Relaxed surfaces of AgK3Al4O8 (P21/c)

Miller indices refer to the conventional cell with roughly a = 15.2 Å, b = 5.4 Å, c = 10.7 Å, beta = 90.3°. A slab's termination, or an adsorbate's site, needn't be the most stable one. Unless it was free, the lattice is the bulk crystal's, which may come from another functional.

A (101) slab (8 Ag, 32 Al, 24 K and 64 O atoms), relaxed in r2SCAN+rVV10 with the first 64 atoms held:
128
Lattice="5.3773 0 0 0 18.4515 0 0 0 32.3671" pbc="T T F"
Al 4.154 14.951 12.17
O 4.222 16.695 12.19
Al 1.363 1.115 12.393
Al 3.892 5.992 12.387
O 5.031 10.205 12.37
Al 1.355 10.712 12.45
O 0.378 14.304 12.381
O 1.784 2.804 12.629
O 5.082 4.726 12.621
O 5.039 0.886 12.779
O 2.35 9.372 13.018
O 2.393 5.532 13.176
O 4.473 7.454 13.168
Al 4.044 17.997 13.347
O 2.343 0.053 13.426
Al 1.203 4.266 13.409
Al 4.052 9.143 13.404
O 3.067 14.406 13.416
O 1.533 12.015 13.607
Al 1.465 13.758 13.627
K 3.843 2.813 14.378
K 4.236 12.212 14.479
K 1.339 7.543 14.666
Ag 1.438 16.617 14.745
O 4.538 17.567 14.997
O 0.948 3.936 15.107
O 4.43 9.512 15.08
O 0.839 14.332 15.19
Ag 3.94 15.282 15.441
K 4.038 5.905 15.52
K 1.141 1.235 15.707
K 1.534 10.634 15.808
O 3.844 1.433 16.58
Al 3.912 18.141 16.559
Al 1.325 4.305 16.783
Al 4.174 9.182 16.777
O 3.035 13.395 16.76
Al 1.333 13.902 16.839
O 2.31 17.493 16.771
O 0.904 5.994 17.018
O 2.984 7.916 17.011
O 3.027 4.076 17.168
O 0.338 12.561 17.408
O 0.295 8.722 17.565
O 3.593 10.644 17.558
Al 4.022 2.736 17.737
O 0.346 3.243 17.816
Al 1.486 7.456 17.799
Al 4.014 12.333 17.793
O 4.999 17.596 17.805
O 1.155 15.205 17.996
Al 1.223 16.948 18.017
K 4.223 6.003 18.768
K 3.83 15.402 18.869
Ag 1.251 1.356 19.135
K 1.35 10.733 19.056
O 3.528 2.306 19.386
O 1.741 7.126 19.496
O 3.636 12.702 19.469
O 1.85 17.522 19.579
Ag 4.126 0.021 19.831
K 4.028 9.095 19.91
K 1.548 4.425 20.097
K 1.155 13.824 20.198
O 3.724 13.647 7.808
O 2.491 10.953 8.011
O 3.071 7.142 8.072
Al 3.787 12.01 8.117
O 0.819 18.051 8.229
O 2.943 1.56 8.3
Al 4.097 2.761 8.277
Al 1.467 7.477 8.431
Al 1.373 16.478 8.398
O 3.64 4.33 8.661
O 3.009 16.252 8.688
O 0.349 6.262 8.754
O 0.238 2.322 8.856
Al 1.433 1.051 8.967
Al 4.018 5.999 8.985
O 5.114 11.364 8.96
Al 4.001 14.86 8.992
O 0.321 15.337 9.099
Al 1.291 10.642 9.199
O 1.09 8.901 9.271
K 3.883 9.097 9.941
K 4.19 18.161 9.92
K 1.394 4.3 10.091
Ag 1.251 13.449 10.305
O 3.56 14.296 10.632
O 1.683 0.735 10.7
O 3.593 6.283 10.684
O 1.867 11.163 10.807
Ag 4.156 12.08 11.172
K 4.046 2.735 11.25
K 1.16 7.444 11.515
K 1.549 16.522 11.489
Al 4.209 2.841 20.943
O 4.206 4.594 20.979
O 5.018 16.534 21.14
O 0.454 2.235 21.198
Al 1.394 7.552 21.163
Al 3.855 12.376 21.169
Al 1.345 17.029 21.212
O 1.748 9.253 21.385
O 5.005 11.077 21.402
O 5.131 7.194 21.687
O 2.332 15.688 21.8
O 2.336 11.946 21.943
O 4.458 13.801 22.013
Al 4.03 5.888 22.144
O 3.181 2.193 22.165
O 2.45 6.615 22.179
Al 1.133 10.675 22.251
Al 4.047 15.52 22.274
Al 1.571 1.601 22.392
O 1.551 18.311 22.388
K 3.832 9.023 23.082
K 4.353 0.146 23.283
K 1.272 13.866 23.38
O 4.233 5.413 23.862
O 0.809 10.494 23.944
O 4.365 15.947 23.933
Ag 0.035 3.731 24.035
Ag 2.718 3.776 24.027
O 1.204 2.075 24.073
K 4.034 11.95 24.195
K 1.089 6.819 24.309
K 1.689 16.822 24.454

A (10-1) slab (8 Ag, 32 Al, 24 K and 64 O atoms), relaxed in r2SCAN+rVV10:
128
Lattice="5.3773 0 0 0 18.4579 0 0 0 34.0076" pbc="T T F"
K 1.359 9.7 7.806
O 4.417 8.623 8.289
Ag 0.461 14.264 8.338
O 1.104 12.185 8.458
K 0.997 6.698 8.737
K 3.959 11.415 8.858
O 4.675 15.623 9.693
O 2.743 4.731 9.889
Al 3.98 8.408 9.94
O 1.843 1.906 10.016
Al 1.551 3.553 10.067
Al 4.174 17.186 10.133
O 2.221 8.555 10.214
Al 1.355 12.553 10.16
O 2.494 13.853 10.268
O 2.567 17.562 10.432
O 0.094 4.161 10.661
O 4.499 6.864 10.69
Al 4.031 14.34 10.81
O 5.256 18.311 10.765
Al 1.524 0.423 10.888
Al 4.075 5.209 10.939
O 4.913 9.617 10.911
O 5.223 13.084 10.894
O 1.929 11.215 11.131
Al 1.274 9.59 11.278
K 4.165 2.066 11.794
K 1.274 15.619 11.895
K 1.453 6.519 12.102
Ag 4.084 11.397 12.164
O 3.942 15.109 12.386
O 1.817 0.874 12.558
O 3.589 4.885 12.61
O 1.458 8.951 12.901
K 4.143 8.281 13.206
Ag 1.252 12.473 13.156
K 3.79 17.559 13.286
K 1.363 3.486 13.414
Al 4.054 14.384 13.997
O 3.51 12.701 14.133
Al 1.192 0.502 14.155
O 5.063 1.377 14.345
Al 3.973 5.184 14.319
O 0.939 17.244 14.347
O 0.288 5.617 14.486
Al 1.4 9.556 14.525
O 0.351 14.444 14.565
O 0.323 10.922 14.654
O 2.981 6.481 14.998
O 2.995 10.034 15.047
O 3.049 15.391 15.05
O 3.574 3.704 15.187
Al 4.102 11.373 15.17
Al 1.335 15.761 15.208
O 2.374 1.09 15.308
Al 3.865 2.004 15.46
Al 1.308 6.561 15.58
O 0.806 8.259 15.582
Ag 3.909 8.344 16.421
K 1.5 12.611 16.406
K 4.058 17.466 16.403
K 1.166 3.342 16.659
O 4.175 11.919 16.83
O 0.945 16.031 16.905
O 4.432 1.733 17.103
O 1.202 5.845 17.177
K 4.211 14.422 17.349
K 1.319 0.298 17.604
K 3.877 5.153 17.602
Ag 1.468 9.42 17.586
O 4.571 9.505 18.425
Al 4.069 11.203 18.428
Al 1.512 15.76 18.548
O 3.003 16.673 18.7
Al 4.042 2.003 18.8
Al 1.276 6.391 18.838
O 1.803 14.06 18.82
O 2.328 2.372 18.957
O 2.383 7.73 18.961
O 2.396 11.283 19.009
O 5.026 3.319 19.442
O 5.054 6.842 19.353
Al 3.977 8.208 19.482
O 5.089 12.146 19.521
O 4.438 0.52 19.66
Al 1.404 12.58 19.689
O 0.314 16.386 19.663
O 1.868 5.063 19.874
Al 4.186 17.262 19.853
Al 1.324 3.38 20.01
K 4.015 14.278 20.593
K 1.587 0.205 20.722
K 1.235 9.482 20.802
Ag 4.125 5.29 20.852
O 3.92 8.812 21.107
O 1.788 12.879 21.398
O 3.561 16.89 21.449
O 1.436 2.655 21.621
Ag 1.293 6.366 21.843
K 3.924 11.245 21.906
K 4.103 2.144 22.112
K 1.212 15.698 22.214
Al 4.104 8.174 22.729
O 3.448 6.549 22.877
O 0.154 4.679 23.113
O 0.464 8.146 23.096
Al 1.302 12.554 23.068
Al 3.853 17.341 23.12
Al 1.346 3.424 23.198
O 0.121 17.911 23.243
O 0.878 10.9 23.317
O 5.284 13.602 23.347
O 2.811 0.201 23.576
O 2.884 3.911 23.74
Al 4.022 5.211 23.848
O 3.156 9.208 23.794
Al 1.204 0.577 23.875
Al 3.826 14.211 23.941
O 3.535 15.858 23.991
Al 1.397 9.356 24.068
O 2.634 13.032 24.118
O 0.702 2.14 24.314
K 1.418 6.348 25.149
K 4.381 11.066 25.27
O 4.273 5.579 25.55
Ag 4.917 3.499 25.669
O 0.961 9.141 25.719
K 4.018 8.064 26.202

A (210) slab (12 Ag, 48 Al, 36 K and 96 O atoms), relaxed in r2SCAN+rVV10 with the first 64 atoms held:
192
Lattice="10.8525 0 0 0.0054 18.3973 0 0 0 27.9009" pbc="T T F"
Ag 5.321 13.555 12.143
K 8.306 0.011 12.207
K 8.125 9.283 12.243
K 5.293 4.442 12.313
K 10.719 4.436 12.321
Ag 10.747 13.446 12.294
K 2.885 18.187 12.515
K 2.699 9.046 12.573
O 7.681 3.216 12.73
O 8.593 12.545 12.721
O 5.278 15.952 12.754
O 10.738 17.207 12.816
O 0.125 7.013 12.932
O 3.177 2.607 13.018
O 5.585 8.269 12.994
O 2.27 11.676 13.027
K 7.978 6.034 13.233
K 8.164 15.175 13.175
K 0.139 1.388 13.427
K 5.565 1.382 13.435
K 2.552 5.812 13.541
Ag 0.116 10.775 13.454
K 2.738 14.937 13.505
Ag 5.543 10.666 13.605
Al 8.048 3.019 14.434
Al 8.384 12.134 14.399
O 4.559 12.728 14.353
O 10.704 14.785 14.374
Al 0.064 16.547 14.437
Al 5.49 16.569 14.406
O 7.062 17.347 14.501
O 1.131 3.781 14.615
O 5.551 5.837 14.565
Al 5.223 7.569 14.587
Al 10.649 7.582 14.569
O 8.947 7.99 14.643
O 7.696 10.547 14.595
Al 2.958 11.993 14.595
O 8.603 1.38 14.721
Al 2.622 2.853 14.663
O 4.306 17.811 14.782
O 3.521 7.769 14.95
O 0.878 8.94 14.938
O 9.227 4.194 14.966
O 1.636 16.883 15.145
O 9.985 12.137 15.173
O 7.342 13.309 15.161
O 6.557 3.266 15.329
O 2.255 1.299 15.39
Al 8.242 18.224 15.448
Al 7.906 9.085 15.515
O 3.167 10.531 15.516
O 1.916 13.088 15.468
Al 0.214 13.495 15.542
Al 5.64 13.508 15.524
O 5.312 15.24 15.546
O 9.732 17.297 15.496
O 3.801 3.73 15.61
Al 5.373 4.508 15.705
Al 10.8 4.53 15.674
O 0.159 6.293 15.737
Al 2.48 8.943 15.712
Al 2.815 18.058 15.677
O 6.305 8.35 15.758
K 7.874 12.817 7.782
K 8.491 3.103 7.941
K 10.405 7.396 8.019
K 5.306 7.269 8.107
K 2.823 2.83 8.231
K 2.605 12.412 8.212
Ag 0.143 15.359 8.156
O 5.065 0.939 8.323
O 7.792 6.411 8.264
O 8.918 15.423 8.287
O 2.175 15.056 8.441
O 10.802 2.033 8.461
Ag 4.944 17.271 8.483
O 3.289 5.635 8.623
O 10.852 9.767 8.567
K 8.393 18.099 8.622
O 5.596 11.641 8.677
K 1.967 17.978 8.667
K 7.956 9.24 8.812
K 5.627 4.409 9.122
K 0.173 4.483 9.301
K 2.442 8.956 9.251
Ag 5.319 13.675 9.36
Ag 10.446 13.328 9.643
Al 5.458 1.311 10.013
Al 8.01 6.173 9.973
Al 8.431 15.269 9.979
O 4.563 15.699 9.962
Al 0.041 1.384 10.076
O 7.103 1.996 10.108
O 5.594 9.024 10.143
Al 10.628 10.491 10.112
Al 2.803 15.167 10.08
O 10.574 18.032 10.111
Al 2.679 5.974 10.216
O 1.122 6.871 10.215
Al 5.256 10.772 10.18
O 8.98 11.157 10.25
O 7.723 13.689 10.231
O 8.494 4.492 10.278
O 0.948 11.812 10.439
O 4.373 2.613 10.502
O 9.213 7.274 10.636
O 3.558 10.899 10.599
O 7.299 16.447 10.61
O 1.673 1.641 10.737
O 6.507 6.424 10.886
O 2.975 13.691 11.026
O 9.912 15.332 10.965
O 1.875 16.328 10.987
Al 8.218 2.957 11.083
O 2.275 4.461 11.061
Al 7.909 12.219 11.149
Al 5.635 16.61 11.142
O 5.295 18.339 11.143
O 9.772 2.163 11.193
O 3.767 6.973 11.194
Al 0.165 16.705 11.176
Al 2.83 2.816 11.322
Al 10.798 7.623 11.301
Al 5.365 7.695 11.311
Al 2.469 12.044 11.325
O 6.315 11.494 11.434
O 0.111 9.38 11.457
Ag 5.327 10.413 16.436
K 8.259 15.326 16.431
K 5.313 1.275 16.528
K 10.746 1.281 16.532
K 8.132 6.185 16.533
Ag 10.67 10.251 16.521
K 2.902 15.088 16.719
K 2.684 5.874 16.784
O 7.657 0.016 17.093
O 8.564 9.363 17.106
O 5.287 12.789 17.105
O 10.654 14.079 17.152
O 0.118 3.863 17.284
O 5.609 5.124 17.364
O 2.326 8.52 17.414
O 3.169 17.85 17.394
K 8.207 12.069 17.646
K 7.978 2.942 17.753
Ag 0.129 7.593 17.827
Ag 5.45 7.45 17.99
K 2.818 11.835 18.002
K 0.09 16.635 17.99
K 5.546 16.626 18
K 2.588 2.675 18.082
O 10.763 11.616 18.555
O 4.601 9.561 18.73
O 5.485 2.67 18.799
Al 8.368 8.996 18.82
Al 0.024 13.371 18.755
Al 5.44 13.463 18.755
O 6.96 14.315 18.773
Al 8.03 18.254 18.816
O 1.083 0.58 18.913
Al 10.74 4.487 18.926
Al 5.26 4.409 18.974
O 9.089 5.031 19.001
O 7.623 7.438 19.024
Al 2.997 8.857 19.022
O 4.227 14.672 19.048
O 8.555 16.609 19.103
Al 2.604 18.105 19.06
O 9.218 1.056 19.188
O 0.994 5.811 19.222
O 3.583 4.648 19.356
Al 0.315 10.194 19.412
O 1.597 13.762 19.358
O 9.994 8.973 19.487
O 7.364 10.24 19.483
Al 5.726 10.586 19.509
Al 8.337 14.981 19.486
Al 10.758 1.563 19.627
Al 7.761 5.863 19.616
O 6.535 0.128 19.663
Al 5.285 1.242 19.699
Al 2.702 14.969 19.7
Al 2.587 5.931 19.788
O 1.939 10.002 19.778
O 5.208 12.146 19.837
O 9.62 13.962 19.787
O 2.22 16.569 19.771
O 3.712 0.719 19.905
O 3.295 7.434 19.944
O 0.264 3.157 19.989
O 6.401 5.027 20.113

A (100) slab (4 Ag, 16 Al, 12 K and 32 O atoms), relaxed in r2SCAN+rVV10 with the first 24 atoms held:
64
Lattice="5.3773 0 0 0 10.8525 0 0 0 29.4317" pbc="T T F"
O 0.839 4.559 12.192
O 1.85 9.985 12.192
O 1.533 1.916 13.136
O 1.155 7.342 13.136
Al 1.355 0.214 13.51
K 4.236 2.738 13.489
Al 1.333 5.64 13.51
K 3.83 8.164 13.489
O 3.035 5.278 13.873
O 5.031 10.704 13.873
O 0.338 5.312 14.928
O 2.35 10.738 14.928
Al 4.052 0.064 15.34
Al 4.014 5.49 15.34
K 1.534 2.885 15.547
K 1.155 8.311 15.547
O 4.43 1.636 16.026
O 3.636 7.062 16.026
O 3.593 4.306 16.567
O 4.473 9.732 16.567
Al 4.174 2.815 17.291
Al 3.892 8.242 17.291
K 1.339 0.144 17.376
K 1.35 5.571 17.376
K 1.383 2.639 7.851
K 1.306 8.065 7.851
O 0.677 0 8.01
O 2.011 5.426 8.01
O 4.181 3.488 8.479
O 3.885 8.915 8.479
Al 3.554 5.069 8.587
Al 4.512 10.495 8.587
O 3.61 0.847 9.436
O 4.456 6.273 9.436
Al 4.187 2.458 9.895
Al 3.879 7.885 9.895
Ag 1.421 0.046 10.115
Ag 1.268 5.472 10.115
O 0.417 2.287 10.522
O 2.271 7.713 10.522
O 3.118 3.125 11.109
O 4.948 8.551 11.109
Ag 3.871 5.321 11.625
Ag 4.195 10.748 11.625
Al 1.485 2.95 11.714
Al 1.204 8.376 11.714
O 0.286 3.197 18.141
O 2.402 8.624 18.141
O 2.944 2.211 18.401
O 5.122 7.638 18.401
K 3.882 5.351 19.185
K 4.184 10.777 19.185
Al 1.504 2.672 19.287
Al 1.185 8.098 19.287
O 0.868 1.28 20.156
O 1.821 6.706 20.156
O 1.916 3.931 20.432
O 0.772 9.357 20.432
Al 1.1 5.351 20.925
Al 1.589 10.778 20.925
K 4.106 2.636 21.528
K 3.96 8.062 21.528
O 4.942 5.38 21.566
O 3.124 10.806 21.566
